Relaxed structures: Pm-3m PdCu3(100) on F-43m BeTe(100)

5 cells of PdCu3(100) on 4 of BeTe(100), with [02-1] along [01-1]; the film is strained by −2.6% and −2.6% in the plane and +3.1% along its normal. The learned potential PET-MAD placed the film on the substrate, for up to three pairs of terminations. DFT then relaxed up to 6 Å on each side of the interface, with the rest of the substrate held and the rest of the film rigid, and the same atoms of each slab alone.

The interface (28 Be, 60 Cu, 20 Pd and 28 Te atoms), relaxed in r2SCAN+rVV10:
136
Lattice="0 7.983 0 -7.983 0 0 0 0 46.08" pbc="T T F"
Te -1.994 0.2 6.786
Te -1.991 3.789 6.784
Te -5.985 4.192 6.786
Te -5.982 7.781 6.784
Be -5.907 1.995 7.029
Be -1.915 5.987 7.029
Be -7.98 0.01 8.249
Be -3.988 4.002 8.249
Be -7.979 3.984 8.251
Be -3.988 7.975 8.251
Te -7.968 1.995 9.707
Te -4.006 1.998 9.698
Te -3.977 5.987 9.707
Te -0.015 5.99 9.698
Be -5.987 1.996 11.104
Be -1.996 1.996 11.104
Be -5.987 5.987 11.104
Be -1.996 5.987 11.104
Te -5.987 0 12.516
Te -1.996 0 12.516
Te -5.987 3.991 12.516
Te -1.996 3.991 12.516
Be -3.991 0 13.927
Be 0 0 13.927
Be -3.991 3.991 13.927
Be 0 3.991 13.927
Te -3.991 1.996 15.338
Te 0 1.996 15.338
Te -3.991 5.987 15.338
Te 0 5.987 15.338
Be -5.987 1.996 16.749
Be -1.996 1.996 16.749
Be -5.987 5.987 16.749
Be -1.996 5.987 16.749
Te -5.987 0 18.16
Te -1.996 0 18.16
Te -5.987 3.991 18.16
Te -1.996 3.991 18.16
Be -7.982 3.984 19.552
Be -3.993 3.989 19.566
Be -3.991 7.977 19.564
Be -0.001 7.977 19.587
Te -7.965 2.018 20.988
Te -3.985 1.991 20.973
Te -0.017 5.947 20.984
Te -4 5.981 20.978
Be -5.958 1.977 22.399
Be -1.993 2.015 22.372
Be -5.998 5.96 22.375
Be -2.017 5.987 22.398
Te -1.858 0.025 23.731
Te -5.85 3.958 23.839
Te -6.147 7.944 23.761
Te -2.121 4.008 23.858
Be -3.992 7.904 24.829
Be -7.97 3.874 24.924
Pd -3.99 3.883 25.955
Pd -7.153 2.243 26.223
Pd -0.852 5.485 26.221
Pd -2.4 0.632 26.274
Pd -5.589 7.12 26.258
Cu -0.008 7.856 26.282
Cu -4.754 1.518 26.414
Cu -1.607 3.033 26.383
Cu -6.385 4.703 26.389
Cu -3.238 6.245 26.4
Cu -0.776 1.466 28.149
Cu -3.187 2.285 28.141
Cu -5.553 3.095 28.127
Cu -0.005 3.866 28.133
Cu -2.442 4.65 28.127
Cu -4.805 5.464 28.137
Cu -7.218 6.27 28.139
Cu -6.398 0.67 28.183
Cu -1.592 7.063 28.18
Cu -3.995 7.861 28.188
Pd -2.396 0.68 30.048
Cu -4.796 1.476 30.039
Pd -7.181 2.285 30.039
Cu -1.602 3.068 30.033
Pd -3.997 3.871 30.04
Cu -6.392 4.67 30.032
Pd -0.811 5.45 30.038
Cu -3.196 6.263 30.039
Pd -5.597 7.056 30.047
Cu -0.005 7.859 30.053
Cu -6.391 0.675 31.927
Cu -0.803 1.473 31.927
Cu -3.198 2.271 31.927
Cu -5.593 3.07 31.927
Cu -0.005 3.868 31.927
Cu -2.4 4.666 31.927
Cu -4.795 5.465 31.927
Cu -7.19 6.263 31.927
Cu -1.602 7.061 31.927
Cu -3.996 7.86 31.927
Pd -2.4 0.675 33.817
Cu -4.795 1.473 33.817
Pd -7.19 2.271 33.817
Cu -1.602 3.07 33.817
Pd -3.996 3.868 33.817
Cu -6.391 4.666 33.817
Pd -0.803 5.465 33.817
Cu -3.198 6.263 33.817
Pd -5.593 7.061 33.817
Cu -0.005 7.86 33.817
Cu -6.395 0.674 35.678
Cu -0.807 1.475 35.679
Cu -3.202 2.27 35.678
Cu -5.597 3.071 35.679
Cu -0.008 3.867 35.678
Cu -2.404 4.668 35.679
Cu -4.798 5.464 35.678
Cu -7.193 6.264 35.679
Cu -1.605 7.06 35.678
Cu -4 7.861 35.679
Pd -2.402 0.672 37.564
Cu -4.796 1.472 37.551
Pd -7.192 2.269 37.564
Cu -1.603 3.069 37.551
Pd -3.999 3.865 37.564
Cu -6.393 4.665 37.551
Pd -0.806 5.462 37.564
Cu -3.2 6.262 37.551
Pd -5.596 7.058 37.564
Cu -0.006 7.858 37.551
Cu -6.393 0.672 39.397
Cu -0.804 1.471 39.397
Cu -3.2 2.269 39.397
Cu -5.594 3.067 39.397
Cu -0.006 3.865 39.397
Cu -2.401 4.664 39.397
Cu -4.796 5.462 39.397
Cu -7.191 6.261 39.397
Cu -1.603 7.058 39.397
Cu -3.997 7.857 39.397

The strained slab of Pm-3m PdCu3(100) alone (60 Cu and 20 Pd atoms), relaxed in r2SCAN+rVV10:
80
Lattice="0 7.983 0 -7.983 0 0 0 0 26.88" pbc="T T F"
Pd -2.402 0.66 6.875
Pd -7.191 2.257 6.875
Pd -3.998 3.853 6.875
Pd -0.804 5.45 6.875
Pd -5.595 7.046 6.875
Cu -4.797 1.458 7.017
Cu -1.603 3.055 7.016
Cu -6.393 4.652 7.018
Cu -3.2 6.248 7.017
Cu -0.007 7.845 7.017
Cu -6.393 0.661 8.767
Cu -0.805 1.459 8.767
Cu -3.2 2.257 8.767
Cu -5.595 3.055 8.767
Cu -0.007 3.854 8.767
Cu -2.401 4.652 8.767
Cu -4.796 5.45 8.767
Cu -7.191 6.249 8.767
Cu -1.603 7.047 8.767
Cu -3.998 7.845 8.767
Pd -2.402 0.661 10.661
Cu -4.797 1.46 10.655
Pd -7.192 2.258 10.661
Cu -1.603 3.056 10.655
Pd -3.998 3.854 10.661
Cu -6.393 4.653 10.654
Pd -0.805 5.451 10.661
Cu -3.2 6.249 10.655
Pd -5.595 7.048 10.661
Cu -0.007 7.846 10.655
Cu -6.393 0.661 12.532
Cu -0.805 1.46 12.532
Cu -3.2 2.258 12.532
Cu -5.595 3.056 12.532
Cu -0.007 3.855 12.532
Cu -2.402 4.653 12.532
Cu -4.797 5.451 12.532
Cu -7.192 6.25 12.532
Cu -1.603 7.048 12.532
Cu -3.998 7.846 12.532
Pd -2.402 0.661 14.422
Cu -4.797 1.46 14.422
Pd -7.192 2.258 14.422
Cu -1.603 3.056 14.422
Pd -3.998 3.855 14.422
Cu -6.393 4.653 14.422
Pd -0.805 5.451 14.422
Cu -3.2 6.25 14.422
Pd -5.595 7.048 14.422
Cu -0.007 7.846 14.422
Cu -6.397 0.66 16.282
Cu -0.809 1.461 16.284
Cu -3.203 2.257 16.282
Cu -5.599 3.058 16.284
Cu -0.01 3.854 16.282
Cu -2.405 4.654 16.284
Cu -4.8 5.45 16.282
Cu -7.195 6.251 16.284
Cu -1.607 7.047 16.282
Cu -4.002 7.848 16.284
Pd -2.404 0.659 18.168
Cu -4.798 1.459 18.155
Pd -7.194 2.255 18.168
Cu -1.605 3.055 18.155
Pd -4.001 3.852 18.168
Cu -6.395 4.652 18.155
Pd -0.808 5.449 18.168
Cu -3.201 6.248 18.155
Pd -5.598 7.045 18.168
Cu -0.008 7.845 18.155
Cu -6.395 0.659 20.001
Cu -0.806 1.457 20.001
Cu -3.201 2.255 20.001
Cu -5.596 3.054 20.001
Cu -0.008 3.852 20.001
Cu -2.403 4.65 20.001
Cu -4.798 5.448 20.001
Cu -7.192 6.247 20.001
Cu -1.605 7.045 20.001
Cu -3.999 7.844 20.001

The interface (28 Be, 60 Cu, 20 Pd and 28 Te atoms), relaxed in r2SCAN+rVV10:
136
Lattice="0 7.983 0 -7.983 0 0 0 0 46.08" pbc="T T F"
Te -1.994 0.2 6.779
Te -1.991 3.789 6.776
Te -5.985 4.192 6.779
Te -5.982 7.781 6.776
Be -5.907 1.995 7.021
Be -1.915 5.987 7.021
Be -7.98 0.01 8.241
Be -7.979 3.984 8.243
Be -3.988 4.002 8.241
Be -3.988 7.975 8.243
Te -7.968 1.995 9.7
Te -4.006 1.998 9.69
Te -3.977 5.987 9.7
Te -0.015 5.99 9.69
Be -5.987 1.996 11.097
Be -1.996 1.996 11.097
Be -5.987 5.987 11.097
Be -1.996 5.987 11.097
Te -5.987 0 12.508
Te -1.996 0 12.508
Te -5.987 3.991 12.508
Te -1.996 3.991 12.508
Be -3.991 0 13.919
Be 0 0 13.919
Be -3.991 3.991 13.919
Be 0 3.991 13.919
Te -3.991 1.996 15.33
Te 0 1.996 15.33
Te -3.991 5.987 15.33
Te 0 5.987 15.33
Be -5.987 1.996 16.741
Be -1.996 1.996 16.741
Be -5.987 5.987 16.741
Be -1.996 5.987 16.741
Te -5.987 0 18.153
Te -1.996 0 18.153
Te -5.987 3.991 18.153
Te -1.996 3.991 18.153
Be -3.992 0.005 19.547
Be 0 3.995 19.543
Be 0.001 0.003 19.561
Be -3.991 3.995 19.556
Te -7.967 2.015 20.959
Te -3.992 1.995 20.959
Te -3.991 5.998 20.957
Te -0.014 5.976 20.96
Be -1.986 1.987 22.335
Be -5.994 6.008 22.335
Be -5.976 2.019 22.377
Be -2.008 5.979 22.376
Te -6.117 0.011 23.757
Te -1.866 0.003 23.764
Te -5.859 4.037 23.794
Te -2.123 3.962 23.781
Be -3.993 0.037 24.844
Be -0.004 4.03 24.895
Cu -0.001 0.04 26.023
Cu -3.99 4.034 26.017
Cu -2.388 0.801 26.239
Cu -1.587 3.211 26.244
Cu -6.398 4.86 26.243
Cu -5.594 7.272 26.241
Cu -4.749 1.661 26.282
Cu -7.17 2.407 26.271
Cu -0.81 5.658 26.274
Cu -3.227 6.409 26.283
Pd -3.99 0.045 28.112
Cu -6.381 0.854 28.099
Pd -0.779 1.602 28.063
Cu -3.173 2.433 28.068
Pd -5.545 3.257 28.082
Cu -7.982 4.035 28.096
Pd -2.437 4.814 28.082
Cu -4.808 5.638 28.064
Pd -7.201 6.468 28.066
Cu -1.599 7.217 28.099
Cu -7.981 0.045 29.978
Cu -2.389 0.849 29.972
Cu -4.789 1.64 29.979
Cu -7.173 2.446 29.965
Cu -1.586 3.227 29.962
Cu -3.99 4.037 29.984
Cu -6.394 4.846 29.962
Cu -0.808 5.627 29.965
Cu -3.192 6.433 29.978
Cu -5.59 7.224 29.972
Pd -3.99 0.045 31.856
Cu -6.385 0.844 31.856
Pd -0.797 1.642 31.856
Cu -3.192 2.44 31.856
Pd -5.587 3.238 31.856
Cu -7.982 4.037 31.856
Pd -2.394 4.835 31.856
Cu -4.789 5.633 31.856
Pd -7.183 6.432 31.856
Cu -1.595 7.23 31.856
Cu -7.982 0.045 33.746
Cu -2.394 0.844 33.746
Cu -4.789 1.642 33.746
Cu -7.183 2.44 33.746
Cu -1.595 3.238 33.746
Cu -3.99 4.037 33.746
Cu -6.385 4.835 33.746
Cu -0.797 5.633 33.746
Cu -3.192 6.432 33.746
Cu -5.587 7.23 33.746
Pd -3.989 0.044 35.61
Cu -6.386 0.843 35.602
Pd -0.796 1.641 35.61
Cu -3.192 2.439 35.602
Pd -5.586 3.237 35.61
Cu -7.982 4.036 35.602
Pd -2.393 4.834 35.61
Cu -4.789 5.633 35.602
Pd -7.183 6.431 35.61
Cu -1.596 7.229 35.602
Cu -0.001 0.043 37.487
Cu -2.396 0.841 37.487
Cu -4.791 1.64 37.487
Cu -7.186 2.438 37.487
Cu -1.597 3.236 37.487
Cu -3.993 4.034 37.487
Cu -6.387 4.833 37.487
Cu -0.799 5.631 37.487
Cu -3.194 6.429 37.487
Cu -5.589 7.228 37.487
Cu -6.387 0.84 39.224
Cu -3.193 2.436 39.224
Cu 0 4.033 39.224
Cu -4.79 5.63 39.224
Cu -1.597 7.226 39.224
Pd -3.992 0.042 39.397
Pd -0.798 1.638 39.397
Pd -5.588 3.235 39.397
Pd -2.395 4.832 39.397
Pd -7.185 6.428 39.397

The strained slab of Pm-3m PdCu3(100) alone (60 Cu and 20 Pd atoms), relaxed in r2SCAN+rVV10:
80
Lattice="0 7.983 0 -7.983 0 0 0 0 26.88" pbc="T T F"
Cu -7.979 0.052 6.859
Cu -2.391 0.849 6.858
Cu -4.785 1.648 6.858
Cu -7.179 2.446 6.858
Cu -1.592 3.245 6.858
Cu -3.987 4.043 6.858
Cu -6.383 4.842 6.858
Cu -0.796 5.641 6.858
Cu -3.191 6.439 6.858
Cu -5.585 7.238 6.858
Pd -3.988 0.052 8.69
Cu -6.383 0.851 8.697
Pd -0.794 1.649 8.69
Cu -3.189 2.447 8.694
Pd -5.584 3.246 8.69
Cu -7.979 4.044 8.695
Pd -2.392 4.842 8.689
Cu -4.786 5.64 8.694
Pd -7.181 6.439 8.69
Cu -1.593 7.237 8.696
Cu -7.98 0.052 10.581
Cu -2.391 0.851 10.581
Cu -4.786 1.649 10.581
Cu -7.181 2.448 10.581
Cu -1.593 3.246 10.581
Cu -3.988 4.045 10.581
Cu -6.383 4.842 10.581
Cu -0.794 5.64 10.581
Cu -3.19 6.439 10.581
Cu -5.584 7.237 10.581
Pd -3.987 0.053 12.46
Cu -6.382 0.851 12.46
Pd -0.794 1.65 12.46
Cu -3.189 2.448 12.46
Pd -5.584 3.246 12.46
Cu -7.979 4.045 12.46
Pd -2.391 4.843 12.46
Cu -4.785 5.641 12.46
Pd -7.18 6.44 12.46
Cu -1.592 7.238 12.46
Cu -7.979 0.053 14.351
Cu -2.391 0.851 14.351
Cu -4.785 1.65 14.351
Cu -7.18 2.448 14.351
Cu -1.592 3.246 14.351
Cu -3.987 4.045 14.351
Cu -6.382 4.843 14.351
Cu -0.794 5.641 14.351
Cu -3.189 6.44 14.351
Cu -5.584 7.238 14.351
Pd -3.986 0.052 16.215
Cu -6.382 0.851 16.207
Pd -0.793 1.649 16.215
Cu -3.189 2.447 16.207
Pd -5.583 3.245 16.215
Cu -7.979 4.044 16.207
Pd -2.39 4.842 16.215
Cu -4.786 5.64 16.207
Pd -7.18 6.439 16.215
Cu -1.593 7.237 16.207
Cu -7.981 0.051 18.092
Cu -2.393 0.849 18.091
Cu -4.787 1.648 18.092
Cu -7.183 2.446 18.091
Cu -1.594 3.244 18.092
Cu -3.989 4.042 18.091
Cu -6.384 4.841 18.092
Cu -0.796 5.639 18.091
Cu -3.191 6.437 18.092
Cu -5.586 7.236 18.091
Cu -6.383 0.848 19.828
Cu -3.19 2.444 19.828
Cu -7.98 4.041 19.828
Cu -4.787 5.638 19.828
Cu -1.594 7.234 19.828
Pd -3.989 0.05 20.001
Pd -0.795 1.646 20.001
Pd -5.585 3.243 20.001
Pd -2.392 4.84 20.001
Pd -7.182 6.436 20.001

The interface (28 Be, 60 Cu, 20 Pd and 28 Te atoms), relaxed in r2SCAN+rVV10:
136
Lattice="0 7.983 0 -7.983 0 0 0 0 48" pbc="T T F"
Te -1.99 3.984 7.039
Te -5.982 7.976 7.039
Be -7.43 0 8.798
Be -4.538 0.002 8.804
Be -3.439 3.992 8.798
Be -0.546 3.994 8.804
Te 0 1.996 10.05
Te -3.992 5.988 10.05
Te -3.99 1.999 10.052
Te -7.981 5.991 10.052
Be -5.987 2.022 11.474
Be -1.995 1.972 11.475
Be -5.987 5.963 11.475
Be -1.996 6.014 11.474
Te -5.987 0 12.877
Te -1.996 0 12.877
Te -5.987 3.991 12.877
Te -1.996 3.991 12.877
Be -3.991 0 14.289
Be 0 0 14.289
Be -3.991 3.991 14.289
Be 0 3.991 14.289
Te -3.991 1.996 15.7
Te 0 1.996 15.7
Te -3.991 5.987 15.7
Te 0 5.987 15.7
Be -5.987 1.996 17.111
Be -1.996 1.996 17.111
Be -5.987 5.987 17.111
Be -1.996 5.987 17.111
Te -5.987 0 18.522
Te -1.996 0 18.522
Te -5.987 3.991 18.522
Te -1.996 3.991 18.522
Be -3.991 0 19.933
Be 0 0 19.933
Be -3.991 3.991 19.933
Be 0 3.991 19.933
Te -0.001 1.996 21.306
Te -3.993 5.988 21.294
Te -3.993 1.996 21.375
Te -0.001 5.988 21.379
Be -6.052 2 22.742
Be -1.934 1.992 22.742
Be -5.914 5.988 22.737
Be -2.072 5.987 22.737
Te -2.02 3.993 24.15
Te -5.966 0 24.151
Te -6.002 3.998 24.158
Te -1.985 7.977 24.159
Be -0.037 4.616 25.63
Be -7.949 7.363 25.629
Be -3.959 0.589 25.69
Be -4.025 3.403 25.687
Te -0.004 1.998 26.167
Te -3.997 5.986 26.198
Cu -3.998 1.997 27.535
Cu -0.007 5.992 27.514
Cu -7.267 0.294 27.858
Cu -1.708 1.272 27.865
Cu -6.285 2.729 27.865
Cu -0.723 3.704 27.857
Cu -3.159 4.286 27.868
Cu -5.686 5.15 27.878
Cu -2.313 6.835 27.876
Cu -4.833 7.691 27.87
Pd -3.21 0.451 29.703
Cu -5.605 1.174 29.724
Pd -0.005 2 29.729
Cu -2.387 2.827 29.727
Pd -4.783 3.55 29.703
Cu -7.164 4.389 29.727
Pd -1.561 5.205 29.697
Cu -3.997 5.992 29.746
Pd -6.433 6.779 29.7
Cu -0.83 7.595 29.724
Cu -7.191 0.4 31.605
Cu -1.604 1.203 31.602
Cu -3.997 2.001 31.608
Cu -6.389 2.797 31.602
Cu -0.802 3.601 31.604
Cu -3.192 4.4 31.594
Cu -5.589 5.187 31.591
Cu -0.006 5.992 31.606
Cu -2.405 6.797 31.59
Cu -4.802 7.585 31.594
Pd -3.199 0.404 33.481
Cu -5.593 1.202 33.481
Pd -0.005 2.001 33.481
Cu -2.4 2.799 33.481
Pd -4.795 3.597 33.481
Cu -7.19 4.396 33.481
Pd -1.602 5.194 33.481
Cu -3.997 5.992 33.481
Pd -6.392 6.79 33.481
Cu -0.804 7.589 33.481
Cu -7.19 0.404 35.371
Cu -1.602 1.202 35.371
Cu -3.997 2.001 35.371
Cu -6.392 2.799 35.371
Cu -0.804 3.597 35.371
Cu -3.199 4.396 35.371
Cu -5.593 5.194 35.371
Cu -0.005 5.992 35.371
Cu -2.4 6.79 35.371
Cu -4.795 7.589 35.371
Pd -3.198 0.403 37.235
Cu -5.594 1.202 37.227
Pd -0.005 2 37.235
Cu -2.401 2.798 37.227
Pd -4.794 3.596 37.235
Cu -7.19 4.395 37.227
Pd -1.601 5.193 37.235
Cu -3.997 5.991 37.227
Pd -6.391 6.789 37.235
Cu -0.804 7.588 37.227
Cu -7.192 0.402 39.112
Cu -1.604 1.2 39.112
Cu -3.999 1.998 39.112
Cu -6.394 2.797 39.112
Cu -0.806 3.595 39.112
Cu -3.201 4.393 39.112
Cu -5.596 5.192 39.112
Cu -0.008 5.99 39.112
Cu -2.402 6.788 39.112
Cu -4.797 7.586 39.112
Cu -5.595 1.199 40.849
Cu -2.402 2.795 40.849
Cu -7.191 4.392 40.849
Cu -3.998 5.989 40.849
Cu -0.805 7.585 40.849
Pd -3.2 0.401 41.021
Pd -0.007 1.997 41.021
Pd -4.796 3.594 41.021
Pd -1.603 5.191 41.021
Pd -6.393 6.787 41.021
